Relaxed structures from a DFT study of an adlayer of CH2CHCH2 on Mo(111)

They can include metastable forms and reference structures, such as a clean host or a free molecule. Learned potentials proposed many of the starting structures, and made any amorphous part.

A slab (C9H15Mo84), relaxed in rev-vdW-DF2 with the first 42 atoms held:
108
Lattice="11.7814 0 0 -5.8907 10.203 0 0 0 27.5" pbc="T T F"
Mo 9.257 0.486 6
Mo 1.683 1.943 6
Mo 5.891 3.401 6
Mo -1.683 4.859 6
Mo 2.525 6.316 6
Mo 6.732 7.774 6
Mo -0.841 9.231 6
Mo 6.732 0.972 6.909
Mo -0.841 2.429 6.909
Mo 3.366 3.887 6.909
Mo 7.574 5.344 6.909
Mo 0 6.802 6.909
Mo 4.208 8.26 6.909
Mo -3.366 9.717 6.909
Mo 0 0 7.818
Mo 4.208 1.458 7.818
Mo 8.415 2.915 7.818
Mo 0.842 4.373 7.818
Mo 5.049 5.83 7.818
Mo -2.525 7.288 7.818
Mo 1.683 8.745 7.818
Mo 9.257 0.486 8.727
Mo 1.683 1.943 8.727
Mo 5.891 3.401 8.727
Mo -1.683 4.859 8.727
Mo 2.525 6.316 8.727
Mo 6.732 7.774 8.727
Mo -0.841 9.231 8.727
Mo 6.732 0.972 9.636
Mo -0.841 2.429 9.636
Mo 3.366 3.887 9.636
Mo 7.574 5.344 9.636
Mo 0 6.802 9.636
Mo 4.208 8.26 9.636
Mo -3.366 9.717 9.636
Mo 0 0 10.545
Mo 4.208 1.458 10.545
Mo 8.415 2.915 10.545
Mo 0.842 4.373 10.545
Mo 5.049 5.83 10.545
Mo -2.525 7.288 10.545
Mo 1.683 8.745 10.545
Mo 9.258 0.472 11.468
Mo 1.681 1.948 11.456
Mo 5.884 3.388 11.461
Mo -1.679 4.867 11.467
Mo 2.509 6.321 11.471
Mo 6.734 7.778 11.463
Mo -0.831 9.229 11.478
Mo 6.742 0.957 12.357
Mo -0.847 2.431 12.376
Mo 3.372 3.887 12.375
Mo 7.567 5.332 12.384
Mo -0.007 6.798 12.408
Mo 4.194 8.248 12.353
Mo -3.366 9.706 12.377
Mo 4.222 1.456 13.304
Mo 8.402 2.898 13.258
Mo 0.82 4.394 13.309
Mo 5.033 5.84 13.259
Mo -2.508 7.272 13.304
Mo 5.877 10.187 13.297
Mo 1.688 8.745 13.361
Mo 9.27 0.501 14.167
Mo 1.672 1.937 14.183
Mo 5.904 3.397 14.206
Mo -1.711 4.834 14.23
Mo 2.531 6.311 14.184
Mo 6.684 7.747 14.194
Mo -0.842 9.23 14.197
Mo -0.857 2.419 15.021
Mo 3.369 3.878 15.012
Mo 7.55 5.317 15.029
Mo -3.388 9.721 14.993
Mo 6.718 1.009 15.139
Mo 4.252 8.252 15.153
Mo -0.002 6.801 15.288
Mo 0.027 0.016 15.782
Mo 4.164 1.465 15.776
Mo 0.848 4.321 15.778
Mo -2.577 7.299 15.764
Mo 1.698 8.773 15.821
Mo 8.435 2.91 15.873
Mo 5.066 5.761 15.858
C 5.885 1.153 17.327
C 4.812 8.871 17.34
C 0.819 5.882 17.413
C 0.426 7.316 17.374
C -1.055 7.466 17.412
C 7.347 1.269 17.473
C 4.276 7.509 17.508
H 1.886 5.709 17.645
H 7.883 0.322 17.673
H 5.374 2.069 17.709
H 3.205 7.452 17.741
H -1.393 8.489 17.659
H 5.87 8.924 17.697
H 5.472 0.243 17.794
H 4.197 9.647 17.827
C 5.05 6.371 17.95
C 8.029 2.452 17.958
H 1.017 8.027 17.996
H 0.161 5.281 18.078
H -1.54 6.715 18.074
H 6.085 6.554 18.264
H 7.403 3.26 18.36
H 8.975 2.301 18.491
H 4.522 5.611 18.54

A slab (C9H15Mo84), relaxed in rev-vdW-DF2 with the first 42 atoms held:
108
Lattice="11.7814 0 0 -5.8907 10.203 0 0 0 27.5" pbc="T T F"
Mo 9.257 0.486 6
Mo 1.683 1.943 6
Mo 5.891 3.401 6
Mo -1.683 4.859 6
Mo 2.525 6.316 6
Mo 6.732 7.774 6
Mo -0.841 9.231 6
Mo 6.732 0.972 6.909
Mo -0.841 2.429 6.909
Mo 3.366 3.887 6.909
Mo 7.574 5.344 6.909
Mo 0 6.802 6.909
Mo 4.208 8.26 6.909
Mo -3.366 9.717 6.909
Mo 0 0 7.818
Mo 4.208 1.458 7.818
Mo 8.415 2.915 7.818
Mo 0.842 4.373 7.818
Mo 5.049 5.83 7.818
Mo -2.525 7.288 7.818
Mo 1.683 8.745 7.818
Mo 9.257 0.486 8.727
Mo 1.683 1.943 8.727
Mo 5.891 3.401 8.727
Mo -1.683 4.859 8.727
Mo 2.525 6.316 8.727
Mo 6.732 7.774 8.727
Mo -0.841 9.231 8.727
Mo 6.732 0.972 9.636
Mo -0.841 2.429 9.636
Mo 3.366 3.887 9.636
Mo 7.574 5.344 9.636
Mo 0 6.802 9.636
Mo 4.208 8.26 9.636
Mo -3.366 9.717 9.636
Mo 0 0 10.545
Mo 4.208 1.458 10.545
Mo 8.415 2.915 10.545
Mo 0.842 4.373 10.545
Mo 5.049 5.83 10.545
Mo -2.525 7.288 10.545
Mo 1.683 8.745 10.545
Mo 9.255 0.486 11.452
Mo 1.687 1.941 11.466
Mo 5.9 3.399 11.465
Mo -1.686 4.871 11.473
Mo 2.511 6.319 11.462
Mo 6.747 7.782 11.47
Mo -0.851 9.219 11.481
Mo 6.722 0.97 12.375
Mo -0.836 2.427 12.373
Mo 3.375 3.888 12.385
Mo 7.582 5.361 12.357
Mo -0.005 6.798 12.403
Mo 4.206 8.247 12.375
Mo -3.367 9.707 12.404
Mo 4.189 1.439 13.289
Mo 8.405 2.938 13.294
Mo 0.84 4.394 13.295
Mo 5.065 5.833 13.254
Mo 1.661 8.714 13.298
Mo -5.873 10.2 13.29
Mo -2.539 7.281 13.386
Mo 9.24 0.489 14.171
Mo 1.686 1.921 14.215
Mo 5.894 3.447 14.204
Mo -1.687 4.852 14.195
Mo 2.541 6.305 14.224
Mo 6.704 7.765 14.182
Mo -0.867 9.211 14.206
Mo 6.739 0.978 14.984
Mo -0.857 2.423 14.988
Mo 3.387 3.894 15.018
Mo 4.195 8.248 15.004
Mo 7.545 5.312 15.162
Mo -0.027 6.788 15.272
Mo -3.398 9.694 15.297
Mo 11.68 0.016 15.768
Mo 4.226 1.478 15.754
Mo 8.415 2.876 15.774
Mo 0.85 4.315 15.764
Mo 1.698 8.784 15.769
Mo 5.003 5.844 15.868
Mo -2.55 7.297 15.885
C 7.823 4.513 17.343
C 3.514 0.182 17.437
C -0.009 5.481 17.441
C -0.594 6.843 17.395
C 0.456 7.893 17.423
C -3.237 9.167 17.431
C -4.677 9.523 17.422
C 6.931 5.674 17.508
H 7.33 3.579 17.709
H -0.734 4.688 17.699
H 7.432 6.624 17.745
H 6.431 8.685 17.682
H 0.087 8.891 17.715
H 8.808 4.651 17.82
H -1.339 10.188 17.76
H 0.994 0.22 18.041
H 3.071 1.011 18.031
C 5.556 5.596 17.954
H -1.504 7.013 18.009
H 1.338 7.598 18.032
H 0.895 5.425 18.088
H -2.935 8.35 18.113
H 5.191 4.615 18.285
H 5.171 6.443 18.536

A slab (C9H15Mo84), relaxed in rev-vdW-DF2 with the first 42 atoms held:
108
Lattice="11.7814 0 0 -5.8907 10.203 0 0 0 27.5" pbc="T T F"
Mo 9.257 0.486 6
Mo 1.683 1.943 6
Mo 5.891 3.401 6
Mo -1.683 4.859 6
Mo 2.525 6.316 6
Mo 6.732 7.774 6
Mo -0.841 9.231 6
Mo 6.732 0.972 6.909
Mo -0.841 2.429 6.909
Mo 3.366 3.887 6.909
Mo 7.574 5.344 6.909
Mo 0 6.802 6.909
Mo 4.208 8.26 6.909
Mo -3.366 9.717 6.909
Mo 0 0 7.818
Mo 4.208 1.458 7.818
Mo 8.415 2.915 7.818
Mo 0.842 4.373 7.818
Mo 5.049 5.83 7.818
Mo -2.525 7.288 7.818
Mo 1.683 8.745 7.818
Mo 9.257 0.486 8.727
Mo 1.683 1.943 8.727
Mo 5.891 3.401 8.727
Mo -1.683 4.859 8.727
Mo 2.525 6.316 8.727
Mo 6.732 7.774 8.727
Mo -0.841 9.231 8.727
Mo 6.732 0.972 9.636
Mo -0.841 2.429 9.636
Mo 3.366 3.887 9.636
Mo 7.574 5.344 9.636
Mo 0 6.802 9.636
Mo 4.208 8.26 9.636
Mo -3.366 9.717 9.636
Mo 0 0 10.545
Mo 4.208 1.458 10.545
Mo 8.415 2.915 10.545
Mo 0.842 4.373 10.545
Mo 5.049 5.83 10.545
Mo -2.525 7.288 10.545
Mo 1.683 8.745 10.545
Mo 9.268 0.496 11.468
Mo 1.684 1.942 11.473
Mo 5.893 3.397 11.46
Mo -1.688 4.851 11.474
Mo 2.522 6.311 11.454
Mo 6.731 7.777 11.464
Mo -0.854 9.234 11.465
Mo 4.217 8.281 12.35
Mo 6.735 0.96 12.39
Mo -0.841 2.424 12.398
Mo 3.357 3.872 12.365
Mo 7.578 5.336 12.386
Mo -0.022 6.798 12.355
Mo -3.377 9.717 12.35
Mo 0.007 0.016 13.319
Mo 4.206 1.443 13.309
Mo 8.44 2.902 13.327
Mo 0.803 4.357 13.303
Mo 5.037 5.851 13.292
Mo -2.529 7.306 13.314
Mo 1.682 8.738 13.25
Mo 2.505 6.329 14.094
Mo 9.273 0.466 14.215
Mo 1.658 1.925 14.213
Mo 5.874 3.418 14.205
Mo -1.702 4.868 14.241
Mo 6.715 7.775 14.17
Mo -0.826 9.222 14.216
Mo 6.739 0.927 15.022
Mo 3.355 3.889 14.988
Mo 7.543 5.347 15.03
Mo -0.001 6.799 15.08
Mo 4.217 8.29 15.074
Mo -3.356 9.722 15.113
Mo -0.842 2.4 15.282
Mo 4.258 1.475 15.786
Mo 8.28 2.904 15.792
Mo 0.892 4.384 15.793
Mo 4.972 5.8 15.757
Mo -2.581 7.21 15.804
Mo 1.722 8.595 15.872
Mo 5.952 10.071 15.98
C 3.216 0.039 17.289
C -0.64 1.77 17.338
H 1.503 5.689 17.327
H 3.699 6.469 17.322
C 1.009 6.721 17.278
C 3.429 7.578 17.279
C -3.487 9.01 17.258
C 9.716 2.1 17.356
H 9.04 1.249 17.546
C 0.237 2.952 17.469
H -2.899 8.086 17.617
H -1.617 10.076 17.587
H 1.288 2.709 17.703
C 2.026 7.696 17.749
H -0.314 0.805 17.821
H 2.741 0.868 17.848
H 6.452 8.057 17.83
C -4.883 9.061 17.757
H 0.119 6.727 17.921
H 4.114 8.141 17.924
H 9.479 2.993 17.979
H -0.176 3.705 18.167
H 1.818 8.28 18.652
H -4.982 9.59 18.721

A slab (C12H20Mo84), relaxed in rev-vdW-DF2 with the first 42 atoms held:
116
Lattice="11.7814 0 0 -5.8907 10.203 0 0 0 27.5" pbc="T T F"
Mo 9.257 0.486 6
Mo 1.683 1.943 6
Mo 5.891 3.401 6
Mo -1.683 4.859 6
Mo 2.525 6.316 6
Mo 6.732 7.774 6
Mo -0.841 9.231 6
Mo 6.732 0.972 6.909
Mo -0.841 2.429 6.909
Mo 3.366 3.887 6.909
Mo 7.574 5.344 6.909
Mo 0 6.802 6.909
Mo 4.208 8.26 6.909
Mo -3.366 9.717 6.909
Mo 0 0 7.818
Mo 4.208 1.458 7.818
Mo 8.415 2.915 7.818
Mo 0.842 4.373 7.818
Mo 5.049 5.83 7.818
Mo -2.525 7.288 7.818
Mo 1.683 8.745 7.818
Mo 9.257 0.486 8.727
Mo 1.683 1.943 8.727
Mo 5.891 3.401 8.727
Mo -1.683 4.859 8.727
Mo 2.525 6.316 8.727
Mo 6.732 7.774 8.727
Mo -0.841 9.231 8.727
Mo 6.732 0.972 9.636
Mo -0.841 2.429 9.636
Mo 3.366 3.887 9.636
Mo 7.574 5.344 9.636
Mo 0 6.802 9.636
Mo 4.208 8.26 9.636
Mo -3.366 9.717 9.636
Mo 0 0 10.545
Mo 4.208 1.458 10.545
Mo 8.415 2.915 10.545
Mo 0.842 4.373 10.545
Mo 5.049 5.83 10.545
Mo -2.525 7.288 10.545
Mo 1.683 8.745 10.545
Mo -1.683 4.86 11.446
Mo 9.254 0.492 11.469
Mo 1.685 1.929 11.455
Mo 5.886 3.396 11.468
Mo 2.532 6.326 11.468
Mo 6.73 7.768 11.475
Mo -0.843 9.226 11.467
Mo -0.833 2.405 12.34
Mo 6.726 0.965 12.353
Mo 3.366 3.871 12.39
Mo 7.566 5.34 12.365
Mo 0.026 6.821 12.352
Mo 4.211 8.264 12.357
Mo -3.372 9.716 12.352
Mo 0.846 4.37 13.244
Mo 4.2 1.418 13.311
Mo 8.421 2.899 13.3
Mo 5.03 5.83 13.314
Mo -2.515 7.293 13.308
Mo 1.68 8.772 13.315
Mo 5.889 10.18 13.305
Mo -1.661 4.86 14.07
Mo 9.253 0.476 14.171
Mo 1.672 1.944 14.177
Mo 5.872 3.358 14.204
Mo 2.512 6.324 14.216
Mo 6.731 7.79 14.21
Mo -0.844 9.241 14.18
Mo 3.326 3.835 15.043
Mo 7.577 5.332 14.997
Mo 6.707 1.048 15.15
Mo -0.825 2.413 15.059
Mo 0.02 6.808 15.07
Mo 4.17 8.227 15.129
Mo -3.394 9.659 15.135
Mo 8.457 3.028 15.801
Mo 5.042 5.736 15.774
Mo -2.527 7.183 15.81
Mo 11.718 0.021 15.923
Mo 0.701 4.396 15.854
Mo 1.611 8.799 15.918
Mo 4.087 1.48 15.95
C 6.047 0.909 17.268
C 7.182 1.843 17.305
C -1.067 3.42 17.252
H -2.159 3.774 17.334
C -0.564 5.946 17.261
H -1.707 6.042 17.338
C 4.355 7.313 17.279
C 3.652 8.604 17.265
C -3.288 8.816 17.309
C -3.931 10.141 17.274
H 6.899 2.882 17.582
H 3.712 6.453 17.577
H -3.969 7.988 17.598
H 9.726 0.503 17.743
C 2.737 1.109 17.738
H 5.091 1.361 17.7
C -0.245 4.568 17.723
H 2.594 8.535 17.685
H -0.42 9.075 17.738
C 0.474 9.712 17.666
C 4.445 9.792 17.679
H -5.012 10.108 17.658
H 2.125 2.017 17.837
H 5.324 7.333 17.813
H 8.035 1.46 17.891
H -0.931 2.548 17.907
H -0.102 6.697 17.915
H -2.345 8.813 17.883
H 0.349 4.446 18.636
H 4.973 9.633 18.637
H 1.047 9.664 18.611
H 3.293 0.917 18.671

A slab (C12H20Mo84), relaxed in rev-vdW-DF2 with the first 42 atoms held:
116
Lattice="11.7814 0 0 -5.8907 10.203 0 0 0 27.5" pbc="T T F"
Mo 9.257 0.486 6
Mo 1.683 1.943 6
Mo 5.891 3.401 6
Mo -1.683 4.859 6
Mo 2.525 6.316 6
Mo 6.732 7.774 6
Mo -0.841 9.231 6
Mo 6.732 0.972 6.909
Mo -0.841 2.429 6.909
Mo 3.366 3.887 6.909
Mo 7.574 5.344 6.909
Mo 0 6.802 6.909
Mo 4.208 8.26 6.909
Mo -3.366 9.717 6.909
Mo 0 0 7.818
Mo 4.208 1.458 7.818
Mo 8.415 2.915 7.818
Mo 0.842 4.373 7.818
Mo 5.049 5.83 7.818
Mo -2.525 7.288 7.818
Mo 1.683 8.745 7.818
Mo 9.257 0.486 8.727
Mo 1.683 1.943 8.727
Mo 5.891 3.401 8.727
Mo -1.683 4.859 8.727
Mo 2.525 6.316 8.727
Mo 6.732 7.774 8.727
Mo -0.841 9.231 8.727
Mo 6.732 0.972 9.636
Mo -0.841 2.429 9.636
Mo 3.366 3.887 9.636
Mo 7.574 5.344 9.636
Mo 0 6.802 9.636
Mo 4.208 8.26 9.636
Mo -3.366 9.717 9.636
Mo 0 0 10.545
Mo 4.208 1.458 10.545
Mo 8.415 2.915 10.545
Mo 0.842 4.373 10.545
Mo 5.049 5.83 10.545
Mo -2.525 7.288 10.545
Mo 1.683 8.745 10.545
Mo 9.263 0.477 11.451
Mo 1.683 1.933 11.467
Mo 5.884 3.394 11.453
Mo -1.686 4.868 11.457
Mo 2.519 6.328 11.462
Mo 6.747 7.779 11.469
Mo -0.848 9.229 11.479
Mo 6.719 0.964 12.337
Mo -0.837 2.432 12.344
Mo 3.348 3.883 12.345
Mo 7.584 5.347 12.347
Mo -0.003 6.795 12.357
Mo 4.212 8.244 12.374
Mo -3.365 9.713 12.409
Mo 8.415 2.931 13.246
Mo 4.19 1.438 13.31
Mo 0.83 4.373 13.257
Mo 5.047 5.831 13.254
Mo -2.516 7.289 13.322
Mo 1.664 8.738 13.308
Mo -5.862 10.201 13.337
Mo 9.248 0.49 14.092
Mo 5.913 3.401 14.113
Mo 1.65 1.969 14.202
Mo -1.693 4.829 14.191
Mo 2.506 6.298 14.211
Mo 6.715 7.746 14.203
Mo -0.847 9.229 14.215
Mo 6.762 0.98 15.047
Mo 3.356 3.894 15.049
Mo 4.207 8.244 15.041
Mo -0.887 2.416 15.081
Mo 7.549 5.302 15.077
Mo 0.059 6.79 15.146
Mo -3.407 9.722 15.314
Mo 11.594 0.007 15.849
Mo 4.167 1.523 15.781
Mo -2.577 7.273 15.775
Mo 1.757 8.799 15.81
Mo 8.415 2.776 15.899
Mo 0.81 4.377 15.859
Mo 5.043 5.713 15.861
C 7.731 0.837 17.256
C 10.162 1.672 17.266
H 4.925 2.857 17.295
C 4.379 3.853 17.296
C 6.729 4.878 17.343
C 0.484 7.486 17.323
C -4.138 9.844 17.332
H 2.361 10.011 17.333
H 10.374 0.534 17.351
C 2.757 0.729 17.433
H 7.116 3.822 17.364
C -3.524 8.496 17.433
C -0.029 6.127 17.51
H 2.311 1.713 17.647
H -4.269 7.703 17.621
C 8.76 1.803 17.739
H -1.103 6.041 17.736
H 1.527 7.585 17.721
H -0.179 8.268 17.724
C 5.318 4.888 17.781
H -5.131 9.989 17.842
H 6.855 0.837 17.919
H -0.932 2.207 17.936
H 3.478 3.8 17.918
C 0.776 4.994 17.933
H 7.367 5.514 17.97
H 3.57 0.483 18.15
H -2.695 8.466 18.172
H 1.798 5.223 18.266
H 0.267 4.23 18.535
H 5.027 5.505 18.639
H 8.583 2.322 18.688

A slab (C12H20Mo84), relaxed in rev-vdW-DF2 with the first 42 atoms held:
116
Lattice="11.7814 0 0 -5.8907 10.203 0 0 0 27.5" pbc="T T F"
Mo 9.257 0.486 6
Mo 1.683 1.943 6
Mo 5.891 3.401 6
Mo -1.683 4.859 6
Mo 2.525 6.316 6
Mo 6.732 7.774 6
Mo -0.841 9.231 6
Mo 6.732 0.972 6.909
Mo -0.841 2.429 6.909
Mo 3.366 3.887 6.909
Mo 7.574 5.344 6.909
Mo 0 6.802 6.909
Mo 4.208 8.26 6.909
Mo -3.366 9.717 6.909
Mo 0 0 7.818
Mo 4.208 1.458 7.818
Mo 8.415 2.915 7.818
Mo 0.842 4.373 7.818
Mo 5.049 5.83 7.818
Mo -2.525 7.288 7.818
Mo 1.683 8.745 7.818
Mo 9.257 0.486 8.727
Mo 1.683 1.943 8.727
Mo 5.891 3.401 8.727
Mo -1.683 4.859 8.727
Mo 2.525 6.316 8.727
Mo 6.732 7.774 8.727
Mo -0.841 9.231 8.727
Mo 6.732 0.972 9.636
Mo -0.841 2.429 9.636
Mo 3.366 3.887 9.636
Mo 7.574 5.344 9.636
Mo 0 6.802 9.636
Mo 4.208 8.26 9.636
Mo -3.366 9.717 9.636
Mo 0 0 10.545
Mo 4.208 1.458 10.545
Mo 8.415 2.915 10.545
Mo 0.842 4.373 10.545
Mo 5.049 5.83 10.545
Mo -2.525 7.288 10.545
Mo 1.683 8.745 10.545
Mo 9.258 0.476 11.463
Mo 1.683 1.928 11.465
Mo 5.884 3.4 11.457
Mo -1.685 4.862 11.452
Mo 2.531 6.327 11.463
Mo 6.736 7.775 11.477
Mo -0.84 9.231 11.474
Mo 6.732 0.971 12.34
Mo -0.838 2.401 12.349
Mo 3.35 3.881 12.374
Mo 7.573 5.351 12.359
Mo 0.018 6.814 12.355
Mo 4.216 8.27 12.364
Mo -3.366 9.72 12.401
Mo 0.832 4.368 13.248
Mo 4.211 1.433 13.307
Mo 8.419 2.893 13.268
Mo 5.041 5.84 13.3
Mo -2.524 7.315 13.317
Mo 1.691 8.741 13.324
Mo 5.894 10.187 13.332
Mo 5.909 3.402 14.13
Mo -1.684 4.834 14.09
Mo 9.237 0.518 14.182
Mo 1.664 1.938 14.205
Mo 2.511 6.306 14.209
Mo 6.732 7.805 14.207
Mo -0.827 9.229 14.196
Mo 3.333 3.88 15.008
Mo 7.59 5.306 15
Mo 6.775 0.977 15.106
Mo -0.854 2.416 15.093
Mo 0.008 6.792 15.073
Mo 4.176 8.234 15.132
Mo -3.384 9.73 15.296
Mo 4.179 1.554 15.784
Mo 5.042 5.736 15.765
Mo -2.539 7.206 15.79
Mo 1.633 8.815 15.843
Mo 11.636 0.016 15.949
Mo 8.359 3.019 15.94
Mo 0.703 4.398 15.858
C 6.609 1.816 17.337
C -1.016 3.451 17.266
H -2.097 3.817 17.314
C -0.526 5.967 17.279
H -1.664 6.066 17.348
C 4.37 7.3 17.273
C 3.634 8.574 17.276
C -4.064 9.884 17.333
C 6.746 0.335 17.353
C 2.836 0.753 17.446
H 5.574 2.246 17.373
C -3.463 8.537 17.426
H 2.408 1.753 17.635
H 3.745 6.426 17.576
H -4.187 7.727 17.63
C -0.193 4.594 17.743
H 2.575 8.423 17.677
C 4.379 9.784 17.714
H -0.055 10.023 17.701
H 9.639 0.482 17.759
H 5.339 7.336 17.807
H -5.066 10.043 17.818
H -0.899 2.578 17.922
H -0.062 6.729 17.92
H 7.613 0.069 17.978
C 7.573 2.69 17.967
H -2.602 8.508 18.122
H 3.636 0.498 18.171
H 7.201 3.648 18.346
H 8.322 2.218 18.616
H 0.406 4.47 18.653
H 4.896 9.643 18.681

A slab (C12H20Mo84), relaxed in rev-vdW-DF2 with the first 42 atoms held:
116
Lattice="11.7814 0 0 -5.8907 10.203 0 0 0 27.5" pbc="T T F"
Mo 9.257 0.486 6
Mo 1.683 1.943 6
Mo 5.891 3.401 6
Mo -1.683 4.859 6
Mo 2.525 6.316 6
Mo 6.732 7.774 6
Mo -0.841 9.231 6
Mo 6.732 0.972 6.909
Mo -0.841 2.429 6.909
Mo 3.366 3.887 6.909
Mo 7.574 5.344 6.909
Mo 0 6.802 6.909
Mo 4.208 8.26 6.909
Mo -3.366 9.717 6.909
Mo 0 0 7.818
Mo 4.208 1.458 7.818
Mo 8.415 2.915 7.818
Mo 0.842 4.373 7.818
Mo 5.049 5.83 7.818
Mo -2.525 7.288 7.818
Mo 1.683 8.745 7.818
Mo 9.257 0.486 8.727
Mo 1.683 1.943 8.727
Mo 5.891 3.401 8.727
Mo -1.683 4.859 8.727
Mo 2.525 6.316 8.727
Mo 6.732 7.774 8.727
Mo -0.841 9.231 8.727
Mo 6.732 0.972 9.636
Mo -0.841 2.429 9.636
Mo 3.366 3.887 9.636
Mo 7.574 5.344 9.636
Mo 0 6.802 9.636
Mo 4.208 8.26 9.636
Mo -3.366 9.717 9.636
Mo 0 0 10.545
Mo 4.208 1.458 10.545
Mo 8.415 2.915 10.545
Mo 0.842 4.373 10.545
Mo 5.049 5.83 10.545
Mo -2.525 7.288 10.545
Mo 1.683 8.745 10.545
Mo 9.252 0.478 11.468
Mo 1.68 1.935 11.458
Mo 5.886 3.401 11.459
Mo -1.685 4.862 11.451
Mo 2.533 6.329 11.467
Mo 6.736 7.769 11.476
Mo -0.835 9.222 11.472
Mo 6.726 0.97 12.349
Mo -0.843 2.411 12.341
Mo 3.356 3.88 12.374
Mo 7.571 5.342 12.367
Mo 0.018 6.818 12.358
Mo 4.215 8.268 12.37
Mo -3.37 9.722 12.354
Mo 0.843 4.37 13.245
Mo 4.213 1.436 13.282
Mo 8.412 2.892 13.277
Mo 5.04 5.833 13.311
Mo -2.517 7.293 13.313
Mo 1.691 8.748 13.339
Mo 5.895 10.188 13.296
Mo 5.88 3.366 14.148
Mo -1.691 4.839 14.099
Mo 9.248 0.521 14.194
Mo 1.683 1.954 14.177
Mo 2.511 6.315 14.212
Mo 6.736 7.789 14.212
Mo -0.85 9.253 14.206
Mo 3.337 3.857 15.036
Mo 7.588 5.3 15.018
Mo 6.755 0.98 15.129
Mo -0.844 2.442 15.071
Mo 0.005 6.796 15.07
Mo 4.18 8.234 15.146
Mo -3.337 9.688 15.131
Mo 11.715 0.031 15.837
Mo 5.05 5.713 15.771
Mo -2.532 7.232 15.794
Mo 1.65 8.834 15.847
Mo 4.089 1.545 15.914
Mo 0.71 4.413 15.858
Mo 8.386 3.034 15.956
C -1.023 3.463 17.242
H -2.1 3.85 17.302
C -0.509 5.973 17.289
C 4.36 7.225 17.277
C 3.732 8.546 17.322
C 2.455 0.196 17.401
C 6.89 0.353 17.377
C 6.725 1.835 17.355
H 5.689 2.246 17.372
H -1.646 6.088 17.36
C -3.13 8.958 17.351
H 1.38 0.476 17.517
H 3.687 6.391 17.579
C -0.19 4.592 17.742
C 4.624 9.688 17.654
H 5.356 7.178 17.768
H -3.936 8.323 17.758
H 2.697 8.515 17.768
H -2.153 8.743 17.825
H 0.13 10.031 17.808
H 9.969 0.423 17.857
H -0.922 2.586 17.896
H -0.036 6.724 17.935
H 7.802 0.127 17.951
C 3.35 1.194 17.953
C 7.665 2.715 18.004
H 2.884 2.109 18.334
H 7.28 3.664 18.392
H 5.311 9.466 18.495
H 4.168 0.822 18.585
H 8.432 2.252 18.638
H 0.389 4.453 18.662

A slab (C15H25Mo84), relaxed in rev-vdW-DF2 with the first 42 atoms held:
124
Lattice="11.7814 0 0 -5.8907 10.203 0 0 0 27.5" pbc="T T F"
Mo 9.257 0.486 6
Mo 1.683 1.943 6
Mo 5.891 3.401 6
Mo -1.683 4.859 6
Mo 2.525 6.316 6
Mo 6.732 7.774 6
Mo -0.841 9.231 6
Mo 6.732 0.972 6.909
Mo -0.841 2.429 6.909
Mo 3.366 3.887 6.909
Mo 7.574 5.344 6.909
Mo 0 6.802 6.909
Mo 4.208 8.26 6.909
Mo -3.366 9.717 6.909
Mo 0 0 7.818
Mo 4.208 1.458 7.818
Mo 8.415 2.915 7.818
Mo 0.842 4.373 7.818
Mo 5.049 5.83 7.818
Mo -2.525 7.288 7.818
Mo 1.683 8.745 7.818
Mo 9.257 0.486 8.727
Mo 1.683 1.943 8.727
Mo 5.891 3.401 8.727
Mo -1.683 4.859 8.727
Mo 2.525 6.316 8.727
Mo 6.732 7.774 8.727
Mo -0.841 9.231 8.727
Mo 6.732 0.972 9.636
Mo -0.841 2.429 9.636
Mo 3.366 3.887 9.636
Mo 7.574 5.344 9.636
Mo 0 6.802 9.636
Mo 4.208 8.26 9.636
Mo -3.366 9.717 9.636
Mo 0 0 10.545
Mo 4.208 1.458 10.545
Mo 8.415 2.915 10.545
Mo 0.842 4.373 10.545
Mo 5.049 5.83 10.545
Mo -2.525 7.288 10.545
Mo 1.683 8.745 10.545
Mo 1.68 1.941 11.449
Mo 9.245 0.477 11.466
Mo 5.891 3.399 11.463
Mo -1.686 4.862 11.477
Mo 2.518 6.314 11.469
Mo 6.739 7.779 11.465
Mo -0.828 9.225 11.467
Mo 6.73 0.971 12.346
Mo -0.868 2.424 12.347
Mo -3.357 9.692 12.348
Mo 3.372 3.881 12.353
Mo 7.571 5.345 12.352
Mo -0.015 6.799 12.354
Mo 4.201 8.259 12.352
Mo 4.218 1.44 13.276
Mo 8.383 2.91 13.284
Mo 0.821 4.359 13.293
Mo 5.059 5.847 13.271
Mo -2.515 7.279 13.31
Mo 1.704 8.719 13.34
Mo 5.885 10.198 13.262
Mo 1.694 1.918 14.08
Mo 9.249 0.486 14.19
Mo 5.884 3.402 14.158
Mo -1.732 4.853 14.211
Mo 2.523 6.3 14.17
Mo 6.701 7.768 14.198
Mo -0.847 9.268 14.169
Mo 3.374 3.848 15.016
Mo 6.695 0.915 15.125
Mo -0.858 2.408 15.06
Mo 0.038 6.771 15.112
Mo 4.271 8.306 15.146
Mo -3.378 9.721 15.078
Mo 7.559 5.361 15.159
Mo 0.858 4.285 15.783
Mo 0.057 0.096 15.916
Mo 8.428 2.934 15.851
Mo 4.923 5.777 15.867
Mo -2.49 7.369 15.886
Mo 1.649 8.798 15.858
Mo 4.115 1.541 15.957
C 2.064 0.499 17.219
C 0.171 2.217 17.241
H 2.689 1.465 17.297
H 6.622 2.608 17.283
H 1.048 2.967 17.304
C 0.319 5.96 17.291
C 7.887 6.103 17.29
C 0.09 7.42 17.252
C 7.053 0.44 17.375
C 6.143 1.623 17.353
C 3.944 7.549 17.356
C 4.751 8.782 17.389
H 2.85 7.705 17.489
C 7.685 4.705 17.613
H 7.097 6.777 17.642
C 0.742 0.942 17.726
H 1.333 5.683 17.661
H -2.901 6.454 17.685
C -1.228 7.95 17.679
H 0.989 7.974 17.669
H -1.254 9.049 17.672
H 8.059 0.692 17.751
H -0.475 5.412 17.826
H 5.738 8.598 17.843
H -0.635 2.558 17.903
C 8.744 3.764 17.876
C 4.387 6.266 17.91
H 4.227 9.62 17.874
H -3.386 9.952 17.892
C 4.875 1.686 18.025
H -2.032 4.189 17.962
H 6.678 4.442 17.958
H 0.707 9.872 18.016
H 3.596 5.618 18.303
H 4.573 2.658 18.432
H 4.578 0.833 18.647
H 8.527 2.968 18.602
H 5.269 6.302 18.566
H 0.397 0.55 18.689
H -1.557 7.575 18.666
